Relaxed structures: Cmcm ZrSi(001) on P63/mmc Ti(0001)

3 cells of ZrSi(001) on 8 of Ti(0001), with [3-10] along [5-4-10]; the film is strained by +3.8% and +2.2% in the plane and −2.0% along its normal. The learned potential PET-MAD placed the film on the substrate, for up to three pairs of terminations. DFT then relaxed up to 6 Å on each side of the interface, with the rest of the substrate held and the rest of the film rigid, and the same atoms of each slab alone.

The interface (21 Si, 40 Ti and 21 Zr atoms), relaxed in r2SCAN+rVV10:
82
Lattice="-1.465 7.6124 0 -7.325 -2.5375 0 0 0 35.84" pbc="T T F"
Ti -5.869 -1.69 6.717
Ti -7.334 0.847 6.717
Ti -4.404 0.847 6.717
Ti -1.474 0.847 6.717
Ti -5.869 3.385 6.717
Ti -2.939 3.385 6.717
Ti -4.404 5.922 6.717
Ti -1.474 5.922 6.717
Ti -7.325 -0.847 8.888
Ti -4.395 -0.847 8.888
Ti -5.86 1.691 8.888
Ti -2.93 1.69 8.888
Ti -7.325 4.228 8.888
Ti -4.395 4.228 8.888
Ti -1.465 4.228 8.888
Ti -2.93 6.765 8.888
Ti -5.86 -1.692 11.247
Ti -7.325 0.846 11.247
Ti -4.395 0.846 11.247
Ti -1.465 0.846 11.247
Ti -5.86 3.383 11.247
Ti -2.93 3.383 11.247
Ti -4.395 5.921 11.247
Ti -1.465 5.921 11.247
Ti -4.425 -1.001 13.442
Ti -2.821 1.775 13.432
Ti -5.889 1.697 13.493
Ti -7.413 4.231 13.54
Ti -1.52 4.284 13.543
Ti -7.331 -0.873 13.647
Ti -4.381 4.228 13.645
Ti -3.049 6.824 13.571
Ti -4.191 0.714 15.392
Ti -5.662 -1.573 15.79
Ti -7.348 0.929 15.774
Ti -2.948 3.116 15.787
Ti -5.97 3.339 15.758
Ti -1.582 5.948 15.825
Ti -1.164 0.962 16.366
Ti -4.377 5.558 16.367
Si -6.694 -0.297 17.967
Si -4.59 3.344 17.959
Zr -3.804 0.461 18.127
Si -2.761 6.631 18.085
Zr -1.791 3.879 18.197
Zr -7.221 4.622 18.194
Zr -6.332 1.92 19.846
Si -5.361 -0.903 19.924
Si -3.404 2.489 19.922
Zr -0.983 1.067 19.963
Zr -4.383 5.327 19.96
Si -1.456 5.871 19.993
Si -6.751 -0.078 21.754
Zr -3.825 0.47 21.771
Si -4.811 3.283 21.753
Zr -1.864 3.845 21.796
Zr -7.232 4.696 21.796
Si -2.852 6.678 21.792
Si -5.368 -0.898 23.608
Zr -0.987 1.092 23.607
Zr -6.358 1.938 23.607
Si -3.415 2.486 23.608
Zr -4.405 5.321 23.607
Si -1.462 5.869 23.608
Si -6.754 -0.093 25.436
Zr -3.801 0.457 25.426
Si -4.801 3.291 25.436
Zr -1.847 3.84 25.426
Zr -7.219 4.686 25.426
Si -2.848 6.674 25.436
Si -5.361 -0.898 27.251
Zr -0.973 1.078 27.312
Zr -6.344 1.924 27.312
Si -3.407 2.486 27.251
Zr -4.391 5.307 27.312
Si -1.454 5.869 27.251
Zr -3.824 0.469 28.958
Zr -1.87 3.853 28.958
Zr -7.242 4.698 28.958
Si -6.578 -0.197 29.18
Si -4.625 3.186 29.18
Si -2.671 6.569 29.18

The strained slab of Cmcm ZrSi(001) alone (21 Si and 21 Zr atoms), relaxed in r2SCAN+rVV10:
42
Lattice="-1.465 7.6124 0 -7.325 -2.5375 0 0 0 25.6" pbc="T T F"
Si -6.682 -0.247 7.211
Si -4.729 3.137 7.211
Si -2.776 6.52 7.211
Zr -3.921 0.414 7.45
Zr -1.968 3.798 7.45
Zr -7.339 4.643 7.45
Si -5.442 -0.963 9.145
Zr -1.048 1.012 9.095
Zr -6.42 1.857 9.095
Si -3.489 2.42 9.145
Zr -4.466 5.241 9.095
Si -1.535 5.803 9.145
Si -6.838 -0.155 10.97
Zr -3.898 0.4 10.976
Si -4.885 3.228 10.97
Zr -1.944 3.783 10.976
Zr -7.316 4.629 10.976
Si -2.931 6.611 10.97
Si -5.449 -0.963 12.801
Zr -1.068 1.027 12.8
Zr -6.44 1.873 12.8
Si -3.496 2.42 12.801
Zr -4.486 5.256 12.8
Si -1.543 5.803 12.801
Si -6.836 -0.158 14.629
Zr -3.882 0.392 14.618
Si -4.882 3.225 14.629
Zr -1.929 3.775 14.618
Zr -7.3 4.621 14.618
Si -2.929 6.609 14.629
Si -5.442 -0.963 16.444
Si -3.488 2.42 16.444
Si -1.535 5.804 16.444
Zr -1.054 1.012 16.505
Zr -6.425 1.858 16.505
Zr -4.472 5.241 16.505
Zr -3.905 0.404 18.151
Zr -1.952 3.787 18.151
Zr -7.323 4.633 18.151
Si -6.659 -0.263 18.373
Si -4.706 3.121 18.373
Si -2.753 6.504 18.373
